Relaxed structures from a DFT study of an As dangling bond (backed by two Ga and one As) near the interface of Al2O3 on As-terminated GaAs(001)

They can include metastable forms and reference structures, such as a clean host or a free molecule. Learned potentials proposed many of the starting structures, and made any amorphous part.

A periodic cell (Al56As56ClGa48H3O78, charge -4), relaxed in r2SCAN:
242
Lattice="11.3358 0 0 0 11.3358 0 -0.0883 -0.3394 31.3893" pbc="T T T"
As 1.682 6.914 0.025
H 11.225 5.003 0.242
As 7.664 7.548 0.192
As 0.983 0.58 0.286
As 3.844 3.484 0.328
As 10.111 3.967 0.255
As 6.701 0.456 0.472
As 10.503 10.136 0.618
As 4.838 10.191 0.668
Ga 2.84 5.348 1.513
Ga 5.628 2.498 1.636
Ga 8.684 5.491 1.596
Ga 0.328 8.131 1.621
Ga 0.043 2.419 1.731
Ga 5.929 8.33 1.825
Ga 2.828 11.139 1.827
Ga 8.543 11.038 1.969
As 7.164 3.989 2.984
As 4.367 6.767 3.006
As 1.473 3.941 3.112
As 10.083 6.845 3.115
As 1.574 9.561 3.225
As 4.285 1.185 3.27
As 9.955 1.179 3.292
As 7.247 9.591 3.426
Ga 0.079 5.336 4.544
Ga 5.753 5.369 4.476
Ga 2.872 2.609 4.626
Ga 8.534 2.646 4.592
Ga 3.016 8.141 4.569
Ga 0.098 11.011 4.597
Ga 8.678 8.129 4.694
Ga 5.721 11.068 4.66
As 1.495 1.115 6.038
As 7.16 1.169 6.037
As 4.347 3.998 6.012
As 9.992 3.98 6.044
As 1.534 6.746 5.986
As 7.17 6.717 6.024
As 4.35 9.585 6.057
As 10.048 9.612 6.073
Ga 0.137 8.167 7.44
Ga 0.061 2.514 7.459
Ga 5.727 2.554 7.451
Ga 8.571 5.342 7.488
Ga 2.922 5.365 7.468
Ga 5.776 8.168 7.465
Ga 2.915 11.014 7.456
Ga 8.586 11.046 7.453
As 4.337 1.105 8.87
As 9.991 1.103 8.911
As 1.495 3.925 8.885
As 7.152 3.924 8.903
As 4.341 6.772 8.909
As 10.02 6.773 8.863
As 1.518 9.579 8.883
As 7.185 9.604 8.887
Ga 2.906 2.488 10.318
Ga 8.547 2.505 10.347
Ga 0.062 5.342 10.313
Ga 5.748 5.335 10.338
Ga 2.919 8.183 10.348
Ga 8.616 8.175 10.314
Ga 0.087 10.978 10.306
Ga 5.761 11.034 10.317
As 1.495 1.047 11.723
As 4.339 3.891 11.738
As 9.947 3.954 11.739
As 1.489 6.732 11.747
As 7.198 6.745 11.733
As 4.331 9.634 11.734
As 7.169 1.075 11.795
As 10.024 9.567 11.753
Ga 0.012 2.461 13.081
Ga 5.792 8.214 13.099
Ga 5.718 2.482 13.24
Ga 2.898 5.28 13.166
Ga 0.08 8.132 13.215
Ga 2.921 11.016 13.239
Ga 8.636 10.986 13.217
Ga 8.541 5.329 13.273
As 1.462 3.779 14.489
As 4.374 6.774 14.455
As 10.057 1.08 14.599
As 1.498 9.55 14.618
As 7.177 9.564 14.575
As 4.265 1.146 14.697
As 7.113 3.883 14.714
As 9.995 6.737 14.695
Ga -0.011 5.055 15.951
Ga 5.569 5.332 16.042
Ga 3.047 8.187 15.965
Ga 5.729 10.987 15.999
Ga 8.626 2.432 16.122
Ga 8.583 8.212 16.14
Ga 0.258 11.07 16.12
Ga 2.728 2.482 16.239
As 2.015 6.113 17.02
As 9.65 10.12 17.163
As 4.739 9.227 17.319
As 10.225 3.589 17.53
As 3.785 4.402 17.489
As 7.145 6.635 17.537
As 7.099 1.016 17.561
As 1.782 0.765 17.665
H 5.995 2.099 17.706
H 1.576 6.415 18.432
Al 8.77 5.179 18.576
Al 10.026 9.843 19.442
Al 4.186 10.242 19.407
O 9.758 6.087 19.721
Al 6.331 7.476 19.687
O 10.892 8.329 19.992
O 5.241 0.3 20.064
O 8.191 4.313 20.128
O 8.38 10.137 20.116
O 2.532 10.283 20.139
Al 7.21 0.121 20.246
Al 1.407 0.627 20.326
O 5.07 8.799 20.283
O 2.683 2.045 20.375
O 5.082 6.281 20.447
O 2.204 7.479 20.356
Al 1.178 9.08 20.448
O 5.415 3.234 20.472
O 0.014 10.658 20.482
O 8.218 1.583 20.569
Al 4.378 1.755 20.625
O 0.194 2.001 20.693
O 7.73 7.739 20.749
Al 7.222 3.056 20.76
O 0.333 4.657 20.771
Al 3.922 7.583 20.812
O 2.789 4.694 20.898
Al 9.568 7.411 20.919
Al 9.862 4.742 20.968
Al 1.52 5.931 20.982
Al 1.485 3.273 21.077
Al 4.534 4.728 21.092
Al 9.925 1.644 21.323
Al 7.831 9.245 21.802
O 9.626 3.246 22.105
O 9.563 8.903 22.142
O 7.112 10.908 22.077
O 9.722 6.06 22.19
O 1.033 9.05 22.234
O 1.701 0.667 22.331
O 4.379 1.658 22.427
Al 10.898 10.12 22.405
O 10.063 0.378 22.53
O 6.963 2.962 22.528
O 3.756 7.672 22.552
O 1.372 6.384 22.712
O 4.742 4.547 22.858
O 1.437 3.446 23.039
O 3.845 10.168 23
Al 2.086 7.989 23.137
O 6.635 8.542 23.095
Al 3.306 0.405 23.154
Al 5.349 2.881 23.225
Al 4.911 8.895 23.238
Al 8.48 3.007 23.434
Al 1.182 1.773 23.659
Al 7.307 0.07 23.791
Al 1.353 5.062 23.911
Al 9.53 5.915 23.91
O 8.393 1.463 24.205
O 11.12 10.289 24.236
O 8.486 4.49 24.337
O 8.643 7.362 24.365
O 5.773 0.326 24.503
Al 9.87 0.35 24.494
O 8.575 10.336 24.508
O 2.529 1.047 24.63
O 11.034 1.806 24.592
Al 4.62 4.972 24.729
O 11.065 5.4 24.721
Al 6.726 7.649 24.72
O 2.84 5.476 24.807
O 2.04 8.535 24.83
O 5.29 3.24 24.898
O 4.981 8.28 24.906
O 6.235 5.928 25.005
Al 9.057 8.823 25.281
Al 0.652 9.477 25.487
Al 7.543 4.953 25.787
Al 3.582 8.729 25.877
Al 5.346 0.134 26.169
O 7.494 8.564 26.167
O 10.6 8.576 26.262
O 3.94 10.4 26.3
Al 2.537 0.67 26.405
Al 10.925 2.012 26.384
O 10.032 0.45 26.48
O 8.908 5.811 26.518
O 4.279 4.677 26.591
Al 10.731 5.187 26.559
O 1.461 10.49 26.633
Al 5.151 3.14 26.707
O 4.212 1.512 26.767
O 1.301 2.047 26.754
Al 2.851 5.685 26.752
O 6.857 3.832 26.93
O 10.213 3.511 26.988
O 1.141 5.333 26.958
O 3.334 7.422 27.015
O 6.723 0.217 27.173
Al 7.391 8.468 27.887
Al 10.895 8.156 28.096
Al 10.092 0.023 28.232
O 10.557 6.218 28.234
Al 8.766 6.152 28.296
O 7.065 6.791 28.288
O 2.332 0.631 28.479
O 5.269 2.859 28.545
Al 1.645 10.341 28.454
Al 1.284 2.343 28.559
O 1.166 7.575 28.558
O 11.22 9.968 28.595
Al 4.008 1.482 28.689
O 10.819 1.614 28.699
Al 6.838 3.841 28.748
O 9.092 8.208 28.658
O 2.911 5.61 28.792
Al 6.803 -0.068 28.882
O 2.907 2.925 28.863
Al 0.978 5.648 28.86
Al 2.977 7.543 28.861
Al 10.05 3.361 28.981
O 8.545 4.535 28.974
O 2.985 9.385 29.014
O 6.441 9.449 28.952
O 0.44 3.906 29.096
O 8.651 10.734 29.087
O 4.966 0.093 29.231
Al 4.02 4.193 29.481
Cl 7.81 2 29.598
O 5.682 4.984 29.559
O 4.641 7.696 29.557
Al 4.68 9.597 29.634
Al 6.034 6.671 29.776
Al 8.844 9.29 30.218

A periodic cell (Al56As56ClGa48H3O78, charge -3, net moment 1 μB), relaxed in r2SCAN:
242
Lattice="11.3358 0 0 0 11.3358 0 -0.0883 -0.3394 31.3893" pbc="T T T"
As 1.693 7.004 0.072
As 10.309 4.101 0.185
As 3.597 3.51 0.258
As 7.513 7.324 0.312
As 0.864 0.378 0.393
H 0.158 5.023 0.404
As 6.603 0.492 0.476
As 10.282 10.033 0.582
As 4.846 10.114 0.752
Ga 8.575 5.39 1.52
Ga 5.499 2.521 1.559
Ga 2.738 5.377 1.559
Ga 0.19 8.068 1.632
Ga 11.299 2.459 1.693
Ga 5.876 8.185 1.892
Ga 2.793 10.99 1.897
Ga 8.422 11.042 1.976
As 7.07 3.938 3.005
As 1.4 3.917 3.136
As 4.27 6.719 3.079
As 9.965 6.768 3.105
As 4.174 1.176 3.247
As 1.44 9.488 3.247
As 9.892 1.167 3.251
As 7.162 9.56 3.432
Ga 5.698 5.33 4.505
Ga 11.31 5.31 4.547
Ga 2.788 2.578 4.64
Ga 8.436 2.605 4.578
Ga 2.894 8.088 4.602
Ga 0.015 11 4.592
Ga 5.623 11.048 4.632
Ga 8.616 8.106 4.679
As 1.402 1.096 6.04
As 7.077 1.123 6.026
As 9.892 3.945 6.035
As 4.272 3.961 6.019
As 1.429 6.696 6.009
As 7.097 6.711 6.025
As 4.245 9.571 6.037
As 9.971 9.593 6.067
Ga 5.655 2.521 7.44
Ga 11.301 2.495 7.446
Ga 0.048 8.145 7.436
Ga 5.685 8.161 7.434
Ga 2.822 10.994 7.447
Ga 8.499 11.012 7.44
Ga 2.841 5.327 7.465
Ga 8.487 5.323 7.475
As 4.251 1.084 8.858
As 9.903 1.079 8.894
As 1.405 3.897 8.877
As 7.07 3.904 8.89
As 4.256 6.761 8.882
As 9.93 6.753 8.857
As 1.429 9.559 8.878
As 7.091 9.582 8.87
Ga 2.823 2.473 10.298
Ga 8.47 2.486 10.319
Ga -0.019 5.324 10.29
Ga 5.667 5.336 10.299
Ga 2.838 8.164 10.322
Ga 8.516 8.153 10.287
Ga -0.007 10.958 10.287
Ga 5.672 11.014 10.289
As 1.417 1.022 11.7
As 4.246 3.918 11.701
As 9.863 3.939 11.716
As 1.4 6.724 11.723
As 7.11 6.729 11.722
As 4.252 9.611 11.713
As 9.907 9.557 11.729
As 7.076 1.069 11.759
Ga 11.269 2.441 13.031
Ga 2.813 5.296 13.145
Ga 5.704 8.199 13.08
Ga 5.65 2.525 13.157
Ga 8.465 5.318 13.245
Ga -0.027 8.122 13.157
Ga 2.848 10.995 13.203
Ga 8.51 10.972 13.184
As 1.38 3.767 14.44
As 9.946 1.072 14.535
As 4.308 6.769 14.474
As 4.256 1.149 14.593
As 1.416 9.498 14.557
As 7.09 9.521 14.584
As 7.043 3.874 14.685
As 9.926 6.718 14.668
Ga 11.248 5.032 15.915
Ga 5.495 5.292 16.028
Ga 2.937 8.145 15.966
Ga 0.109 11.024 15.973
Ga 5.704 11.022 15.957
Ga 8.54 2.417 16.085
Ga 2.73 2.481 16.084
Ga 8.541 8.196 16.126
As 1.939 6.061 17.017
As 3.876 10.022 17.172
As 9.58 10.102 17.159
As 1.49 0.922 17.534
As 10.11 3.603 17.504
As 3.714 4.344 17.456
As 7.029 6.686 17.525
As 7.061 1.003 17.55
H 5.949 2.078 17.704
H 1.47 6.318 18.432
Al 8.678 5.204 18.598
Al 10.038 9.818 19.428
Al 4.257 10.204 19.491
O 9.728 6.093 19.701
Al 6.381 7.376 19.756
O 10.913 8.306 19.975
O 5.302 0.265 20.09
O 5.084 8.706 20.136
O 8.403 10.114 20.128
O 2.57 10.299 20.15
O 8.167 4.322 20.162
Al 7.256 0.107 20.28
O 2.718 1.998 20.291
O 2.237 7.47 20.277
Al 1.452 0.583 20.352
O 5.461 3.222 20.439
Al 1.203 9.067 20.41
O 0.05 10.638 20.426
O 5.128 6.22 20.497
O 8.243 1.583 20.57
Al 4.429 1.761 20.587
O 0.237 1.972 20.651
O 0.346 4.633 20.663
Al 7.229 3.045 20.825
O 2.83 4.676 20.847
Al 3.941 7.516 20.764
O 7.753 7.721 20.799
Al 9.872 4.74 20.937
Al 1.54 5.906 20.856
Al 9.596 7.402 20.93
Al 1.521 3.262 20.984
Al 4.577 4.662 21.174
Al 9.965 1.644 21.305
Al 7.871 9.222 21.862
O 9.663 3.252 22.082
O 9.608 8.888 22.147
O 7.19 10.899 22.118
O 9.722 6.037 22.182
O 1.073 9.044 22.188
O 1.746 0.603 22.27
O 4.389 1.656 22.357
Al 10.936 10.114 22.395
O 10.118 0.38 22.504
O 3.757 7.677 22.496
O 6.985 2.87 22.599
O 1.337 6.361 22.578
O 1.471 3.439 22.928
O 4.805 4.471 22.893
O 4.127 10.211 22.933
Al 3.37 0.354 23.018
Al 2.07 7.917 23.076
O 6.684 8.497 23.157
Al 4.948 8.792 23.267
Al 8.54 3.029 23.433
Al 5.432 2.561 23.467
Al 1.314 1.776 23.576
Al 7.476 0.18 23.767
Al 1.33 5.053 23.787
Al 9.512 5.903 23.909
O 8.596 1.511 24.237
O 11.179 10.301 24.196
O 5.969 0.856 24.386
O 8.468 4.478 24.374
O 8.734 7.375 24.434
Al 10.015 0.379 24.549
O 2.716 1.112 24.486
O -0.07 1.767 24.611
Al 4.59 5.009 24.65
O 11.075 5.368 24.649
O 8.628 10.375 24.559
O 2.771 5.574 24.69
O 2.071 8.533 24.721
Al 6.762 7.613 24.81
O 4.961 8.205 24.936
O 5.053 3.283 24.991
O 6.281 5.894 25.025
Al 9.097 8.858 25.352
Al 0.755 9.543 25.449
Al 3.541 8.882 25.822
Al 7.472 4.834 25.866
O 4.138 10.53 25.942
Al 5.539 0.269 26.019
Al 2.782 0.548 26.188
O 7.562 8.462 26.265
O 10.687 8.736 26.3
Al -0.07 1.965 26.407
O 10.225 0.499 26.487
O 4.207 4.961 26.516
Al 10.794 5.147 26.481
O 1.727 10.485 26.474
O 8.951 5.635 26.576
Al 2.776 5.94 26.597
O 4.392 1.458 26.807
O 1.666 1.928 26.785
Al 4.823 3.321 26.782
O 10.568 3.478 26.902
O 1.1 5.59 26.944
O 6.894 -0.09 26.963
O 3.175 7.658 27.025
O 6.607 3.802 27.051
Al 7.67 8.376 28
Al 11.041 8.678 28.131
Al 10.235 0.291 28.264
O 3.683 3.095 28.409
Al 8.788 5.627 28.352
Al 1.741 2.397 28.523
O 7.383 6.702 28.503
O 10.511 5.548 28.594
O 0.981 7.611 28.632
O 9.341 8.607 28.645
Al 6.831 0.073 28.702
Al 4.368 1.33 28.72
O 11.099 1.773 28.656
O 0.102 10.335 28.691
O 6.125 1.856 28.829
O 8.584 3.94 28.786
O 2.879 5.804 28.827
Al 6.854 3.479 28.941
Al 10.479 3.533 28.912
Al 0.988 5.732 28.914
Al 2.878 7.681 28.862
O 5.021 -0.311 28.974
O 2.577 0.878 29.033
O 8.72 -0.001 29.113
O 0.989 3.884 29.09
O 7.023 9.477 29.22
O 5.595 4.862 29.335
O 4.762 7.743 29.338
O 2.866 9.434 29.352
Al 1.679 10.738 29.526
Al 3.867 4.454 29.591
Al 6.048 6.539 29.75
Al 4.66 9.502 29.774
Al 8.68 9.738 30.016
Cl 7.227 3.135 31.144

A periodic cell (Al56As56ClGa48H3O78, charge -2), relaxed in r2SCAN:
242
Lattice="11.3358 0 0 0 11.3358 0 -0.0883 -0.3394 31.3893" pbc="T T T"
As 1.693 6.96 0.095
As 10.215 4.046 0.196
As 0.822 0.293 0.317
As 3.699 3.473 0.315
As 7.493 7.255 0.301
H 11.317 5.056 0.47
As 10.201 9.955 0.492
As 6.655 0.294 0.722
As 4.811 10.007 0.711
Ga 8.543 5.354 1.531
Ga 11.29 2.382 1.64
Ga 2.742 5.328 1.583
Ga 0.148 8.009 1.613
Ga 5.485 2.48 1.658
Ga 2.757 10.923 1.83
Ga 5.851 8.094 1.87
Ga 8.525 10.843 2.151
As 7.099 3.866 2.986
As 1.391 3.835 3.11
As 4.261 6.656 3.096
As 9.946 6.695 3.105
As 4.172 1.065 3.231
As 1.425 9.432 3.221
As 9.941 1.103 3.276
As 7.128 9.41 3.49
Ga 11.31 5.234 4.526
Ga 5.692 5.255 4.491
Ga 2.798 2.513 4.611
Ga 8.461 2.531 4.573
Ga 2.878 8.038 4.589
Ga 0.046 10.934 4.604
Ga 5.627 10.962 4.645
Ga 8.611 7.992 4.718
As 1.431 1.034 6.04
As 7.079 1.065 6.013
As 4.274 3.891 6.005
As 9.898 3.885 6.035
As 1.42 6.637 5.991
As 7.092 6.608 6.046
As 4.231 9.508 6.043
As 9.973 9.526 6.057
Ga -0.016 2.436 7.427
Ga 5.663 2.466 7.429
Ga 2.844 5.275 7.437
Ga 0.049 8.086 7.427
Ga 5.684 8.096 7.419
Ga 8.508 10.956 7.42
Ga 8.496 5.248 7.491
Ga 2.832 10.941 7.46
As 7.094 9.53 8.848
As 4.264 1.041 8.862
As 9.912 1.027 8.873
As 1.413 3.85 8.857
As 7.07 3.844 8.899
As 4.255 6.708 8.866
As 9.933 6.703 8.857
As 1.423 9.505 8.877
Ga 2.837 2.446 10.283
Ga 8.494 2.437 10.302
Ga -0.008 5.272 10.272
Ga 5.672 5.303 10.286
Ga 2.842 8.114 10.303
Ga 8.514 8.115 10.272
Ga -0.015 10.911 10.274
Ga 5.695 10.972 10.272
As 1.412 0.997 11.667
As 7.112 1.023 11.746
As 4.252 3.902 11.697
As 9.868 3.908 11.707
As 1.41 6.67 11.709
As 7.111 6.702 11.718
As 9.89 9.522 11.73
As 4.266 9.568 11.684
Ga 11.278 2.413 13.009
Ga 5.713 2.527 13.097
Ga 11.284 8.048 13.109
Ga 5.713 8.181 13.072
Ga 2.855 10.969 13.127
Ga 2.827 5.278 13.159
Ga 8.473 5.298 13.234
Ga 8.514 10.941 13.214
As 1.372 3.744 14.437
As 9.973 1.062 14.544
As 4.277 1.156 14.476
As 4.319 6.783 14.496
As 1.404 9.462 14.455
As 7.053 9.51 14.622
As 7.055 3.863 14.679
As 9.919 6.701 14.673
Ga 11.245 5.015 15.918
Ga 2.858 8.151 15.914
Ga 0.137 10.946 15.905
Ga 5.67 11.105 15.91
Ga 2.816 2.467 15.983
Ga 5.51 5.285 16.033
Ga 8.553 2.41 16.084
Ga 8.548 8.2 16.144
As 1.94 6.054 17.008
As 9.607 10.119 17.157
As 3.719 10.172 17.176
As 1.873 0.594 17.392
As 3.713 4.321 17.439
As 7.046 1.008 17.537
As 10.131 3.579 17.515
As 7.051 6.667 17.536
H 5.952 2.1 17.693
H 1.499 6.33 18.422
Al 8.717 5.203 18.628
Al 10.045 9.849 19.444
Al 4.233 10.249 19.543
O 9.761 6.105 19.719
Al 6.391 7.37 19.769
O 10.913 8.334 19.964
O 5.053 8.708 20.046
O 5.299 0.292 20.1
O 8.4 10.142 20.108
O 8.186 4.356 20.184
O 2.562 10.307 20.203
Al 7.266 0.136 20.305
O 2.708 1.984 20.3
O 2.227 7.463 20.301
Al 1.189 9.066 20.442
O 0.064 10.66 20.436
Al 1.46 0.58 20.478
O 8.256 1.614 20.54
O 5.472 3.243 20.456
O 5.137 6.238 20.539
Al 4.426 1.79 20.609
O 0.246 1.983 20.643
O 0.377 4.652 20.711
Al 7.25 3.073 20.83
Al 3.938 7.534 20.77
O 7.765 7.746 20.791
O 2.86 4.67 20.896
Al 9.613 7.43 20.936
Al 1.533 3.267 21.04
Al 9.905 4.775 20.986
Al 1.576 5.905 20.953
Al 4.603 4.674 21.236
Al 9.967 1.676 21.313
Al 7.878 9.255 21.86
O 9.678 3.278 22.092
O 9.613 8.928 22.13
O 7.199 10.939 22.106
O 9.793 6.099 22.203
O 1.052 9.051 22.216
O 1.725 0.642 22.332
O 4.362 1.709 22.374
Al 10.925 10.145 22.437
O 10.113 0.412 22.504
O 3.768 7.741 22.493
O 7.021 2.896 22.59
O 1.432 6.372 22.667
O 4.841 4.441 22.948
O 4.093 10.26 22.902
O 1.483 3.458 22.985
Al 3.363 0.412 23.081
Al 2.091 7.974 23.12
O 6.68 8.558 23.122
Al 4.952 8.866 23.255
Al 5.468 2.595 23.443
Al 8.561 3.081 23.466
Al 1.263 1.809 23.658
Al 7.445 0.2 23.78
Al 1.43 5.072 23.895
Al 9.609 5.994 23.946
O 8.549 1.542 24.242
O 11.177 10.352 24.22
O 5.88 0.794 24.332
O 8.56 4.567 24.353
O 8.729 7.452 24.412
O 2.667 1.13 24.542
O 8.616 10.404 24.544
Al 9.973 0.411 24.584
O 11.188 1.816 24.659
Al 4.716 4.968 24.74
O 11.164 5.449 24.699
O 2.914 5.521 24.78
Al 6.779 7.697 24.795
O 2.086 8.597 24.766
O 4.995 8.272 24.911
O 5.322 3.262 25.017
O 6.329 5.973 25.026
Al 9.097 8.902 25.377
Al 0.745 9.598 25.491
Al 7.65 5.042 25.846
Al 3.584 8.829 25.84
Al 5.395 0.306 25.981
O 4.063 10.503 26.038
Al 2.642 0.631 26.268
O 7.534 8.6 26.259
O 10.688 8.759 26.293
O 10.114 0.507 26.502
Al 11.115 2.014 26.489
O 9.079 5.865 26.539
O 4.342 4.792 26.619
Al 10.855 5.223 26.551
O 1.6 10.584 26.569
Al 2.92 5.811 26.71
O 4.228 1.502 26.77
O 1.518 2.01 26.808
Al 5.182 3.221 26.798
O 6.806 0.222 26.919
O 10.43 3.561 26.929
O 6.894 3.962 26.968
O 1.227 5.486 26.965
O 3.28 7.576 27.017
Al 7.609 8.425 28.014
Al 10.985 8.562 28.133
Al 10.133 0.244 28.282
Al 8.919 6.141 28.349
O 7.186 6.747 28.344
O 5.807 2.361 28.383
O 10.627 5.661 28.49
O 9.317 8.038 28.462
Al 6.811 0.655 28.585
O 10.913 1.8 28.636
Al 1.611 2.439 28.562
O 3.354 3.086 28.613
O 1.065 7.643 28.62
Al 4.166 1.461 28.691
O -0.041 10.245 28.702
Al 6.947 3.793 28.79
Al 2.949 7.722 28.84
O 2.437 0.833 28.938
Al 10.358 3.694 28.898
O 8.585 4.461 28.94
Al 1.051 5.728 28.912
O 2.931 5.8 28.859
O 8.545 -0.124 29.007
O 5.159 0.025 29.152
O 0.85 3.9 29.181
O 2.993 9.516 29.223
O 6.822 9.352 29.295
O 5.603 4.877 29.408
O 4.73 7.772 29.373
Al 1.634 10.654 29.376
Al 3.875 4.43 29.635
Al 6.029 6.593 29.696
Al 4.856 9.602 29.669
Cl 7.642 2.202 30.298
Al 8.067 10.123 30.401

A periodic cell (Al56As56ClGa48H3O78, charge -2), relaxed in r2SCAN:
242
Lattice="11.3358 0 0 0 11.3358 0 -0.0883 -0.3394 31.3893" pbc="T T T"
As 1.693 7.004 0.071
As 10.273 4.103 0.204
As 3.623 3.513 0.321
As 7.517 7.353 0.295
As 0.85 0.382 0.384
H 0.105 5.044 0.438
As 6.593 0.464 0.49
As 10.279 10.031 0.591
As 4.82 10.107 0.765
Ga 8.578 5.408 1.526
Ga 5.491 2.501 1.593
Ga 2.736 5.383 1.576
Ga 0.188 8.069 1.628
Ga 11.284 2.466 1.699
Ga 5.869 8.187 1.886
Ga 2.772 10.999 1.894
Ga 8.42 11.031 1.983
As 7.07 3.942 2.979
As 1.389 3.921 3.141
As 4.266 6.728 3.083
As 9.959 6.775 3.106
As 1.432 9.49 3.246
As 4.164 1.165 3.259
As 9.889 1.163 3.253
As 7.15 9.558 3.436
Ga 5.694 5.328 4.488
Ga 11.299 5.311 4.544
Ga 2.783 2.585 4.636
Ga 8.435 2.614 4.561
Ga 2.891 8.099 4.599
Ga 0.01 10.999 4.588
Ga 5.616 11.046 4.636
Ga 8.607 8.107 4.677
As 1.401 1.097 6.034
As 7.072 1.135 6.014
As 9.883 3.948 6.033
As 4.271 3.967 6.011
As 1.422 6.704 6
As 7.091 6.707 6.017
As 4.236 9.577 6.042
As 9.963 9.596 6.062
Ga 5.653 2.531 7.427
Ga 11.299 2.496 7.427
Ga 2.837 5.336 7.445
Ga 0.042 8.149 7.425
Ga 5.68 8.162 7.417
Ga 2.816 11.002 7.446
Ga 8.494 11.023 7.42
Ga 8.48 5.327 7.468
As 4.252 1.097 8.853
As 9.9 1.085 8.877
As 1.401 3.903 8.856
As 7.064 3.912 8.889
As 4.251 6.768 8.867
As 9.925 6.758 8.851
As 1.417 9.563 8.874
As 7.087 9.588 8.851
Ga 2.824 2.495 10.277
Ga 8.478 2.495 10.296
Ga -0.022 5.321 10.266
Ga 5.662 5.355 10.282
Ga 2.832 8.166 10.301
Ga 8.504 8.164 10.267
Ga -0.026 10.962 10.271
Ga 5.68 11.024 10.265
As 1.404 1.041 11.665
As 7.1 1.069 11.741
As 4.244 3.945 11.692
As 9.859 3.952 11.707
As 1.401 6.713 11.704
As 7.103 6.746 11.716
As 4.258 9.615 11.684
As 9.883 9.563 11.725
Ga 11.264 2.449 13.005
Ga 5.698 2.564 13.093
Ga 11.272 8.086 13.104
Ga 5.701 8.219 13.068
Ga 2.843 11.01 13.125
Ga 2.814 5.314 13.151
Ga 8.459 5.334 13.23
Ga 8.502 10.976 13.203
As 1.366 3.772 14.432
As 9.963 1.085 14.537
As 4.266 1.19 14.479
As 4.309 6.813 14.49
As 1.394 9.496 14.45
As 7.045 9.54 14.62
As 7.044 3.89 14.674
As 9.91 6.731 14.669
Ga 11.233 5.038 15.907
Ga 2.845 8.177 15.904
Ga 0.127 10.972 15.904
Ga 5.662 11.132 15.905
Ga 2.802 2.494 15.989
Ga 5.493 5.305 16.023
Ga 8.538 2.424 16.072
Ga 8.54 8.223 16.138
As 1.923 6.082 16.999
As 9.601 10.137 17.16
As 3.715 10.187 17.169
As 1.867 0.606 17.401
As 3.696 4.353 17.44
As 7.038 1.025 17.539
As 10.135 3.574 17.495
As 7.051 6.66 17.526
H 5.943 2.113 17.703
H 1.471 6.358 18.41
Al 8.706 5.173 18.606
Al 10.045 9.813 19.434
Al 4.236 10.209 19.533
O 9.758 6.065 19.697
Al 6.388 7.324 19.761
O 10.912 8.294 19.953
O 5.048 8.662 20.037
O 5.308 0.245 20.105
O 8.396 10.097 20.108
O 8.185 4.309 20.165
O 2.564 10.262 20.194
Al 7.265 0.094 20.308
O 2.724 1.942 20.312
O 2.23 7.422 20.295
Al 1.191 9.023 20.431
O 0.065 10.616 20.438
Al 1.473 0.533 20.47
O 8.261 1.566 20.546
O 5.472 3.204 20.458
Al 4.441 1.745 20.623
O 0.259 1.933 20.641
O 5.143 6.192 20.552
O 0.378 4.603 20.683
Al 7.25 3.028 20.822
Al 3.94 7.487 20.766
O 7.763 7.699 20.781
O 2.861 4.631 20.89
Al 9.905 4.722 20.949
Al 1.573 5.861 20.928
Al 9.61 7.382 20.918
Al 1.54 3.226 21.023
Al 4.601 4.627 21.247
Al 9.978 1.622 21.304
Al 7.878 9.206 21.846
O 9.684 3.228 22.073
O 9.61 8.875 22.12
O 7.2 10.888 22.113
O 9.787 6.037 22.174
O 1.055 9.004 22.207
O 1.747 0.585 22.329
O 4.396 1.653 22.387
Al 10.924 10.089 22.421
O 10.122 0.361 22.504
O 3.768 7.69 22.492
O 7.015 2.845 22.586
O 1.413 6.327 22.643
O 4.118 10.213 22.896
O 1.485 3.418 22.965
O 4.812 4.374 22.965
Al 3.386 0.362 23.081
Al 2.088 7.918 23.107
O 6.684 8.495 23.111
Al 4.956 8.81 23.255
Al 8.563 3.018 23.437
Al 5.475 2.551 23.481
Al 1.299 1.768 23.634
Al 7.45 0.152 23.782
Al 1.412 5.03 23.871
Al 9.592 5.918 23.908
O 8.565 1.492 24.235
O 11.143 10.26 24.215
O 8.536 4.499 24.33
O 5.913 0.761 24.381
O 8.753 7.384 24.383
O 2.704 1.113 24.53
Al 9.987 0.363 24.572
O 11.221 1.756 24.628
O 8.612 10.358 24.553
O 11.14 5.391 24.677
Al 4.676 4.916 24.752
O 2.873 5.494 24.772
Al 6.787 7.624 24.765
O 2.088 8.539 24.751
O 5.005 8.229 24.917
O 6.304 5.916 24.995
O 5.365 3.241 25.061
Al 9.123 8.845 25.33
Al 0.749 9.534 25.473
Al 7.571 4.922 25.801
Al 3.583 8.797 25.83
Al 5.431 0.237 26.024
O 4.053 10.475 26.007
Al 2.685 0.577 26.248
O 7.575 8.468 26.228
O 10.683 8.703 26.308
Al 11.181 1.983 26.438
O 10.146 0.501 26.494
Al 10.837 5.185 26.521
O 9.013 5.744 26.524
O 1.597 10.556 26.512
O 4.288 4.772 26.599
Al 2.878 5.803 26.718
O 4.279 1.449 26.785
O 1.572 1.968 26.796
Al 5.147 3.206 26.876
O 10.502 3.515 26.91
O 6.811 -0.062 26.966
O 1.171 5.522 26.969
O 3.25 7.572 27.028
O 6.82 3.998 27.059
Al 7.662 8.354 27.956
Al 11.022 8.642 28.137
Al 10.181 0.269 28.268
Al 8.806 5.705 28.298
O 5.838 2.268 28.481
Al 1.687 2.437 28.54
O 10.53 5.67 28.515
O 7.349 6.708 28.474
O 3.428 3.076 28.559
O 1.014 7.624 28.613
O 9.313 8.564 28.649
Al 6.837 -0.089 28.688
Al 4.244 1.407 28.703
O 10.992 1.777 28.657
O 0.031 10.307 28.711
O 2.891 5.791 28.838
Al 10.42 3.538 28.923
Al 6.871 3.639 28.934
O 8.619 4.062 28.857
Al 0.986 5.735 28.918
Al 2.892 7.686 28.854
O 2.485 0.839 28.978
O 5.051 -0.166 29.079
O 8.664 -0.067 29.113
O 0.878 3.898 29.137
O 6.977 9.437 29.174
O 2.862 9.463 29.306
O 5.565 4.92 29.373
O 4.743 7.796 29.353
Al 1.622 10.719 29.497
Al 3.853 4.43 29.634
Al 6.027 6.594 29.745
Al 4.619 9.565 29.785
Al 8.653 9.656 30.046
Cl 7.245 2.939 31.007
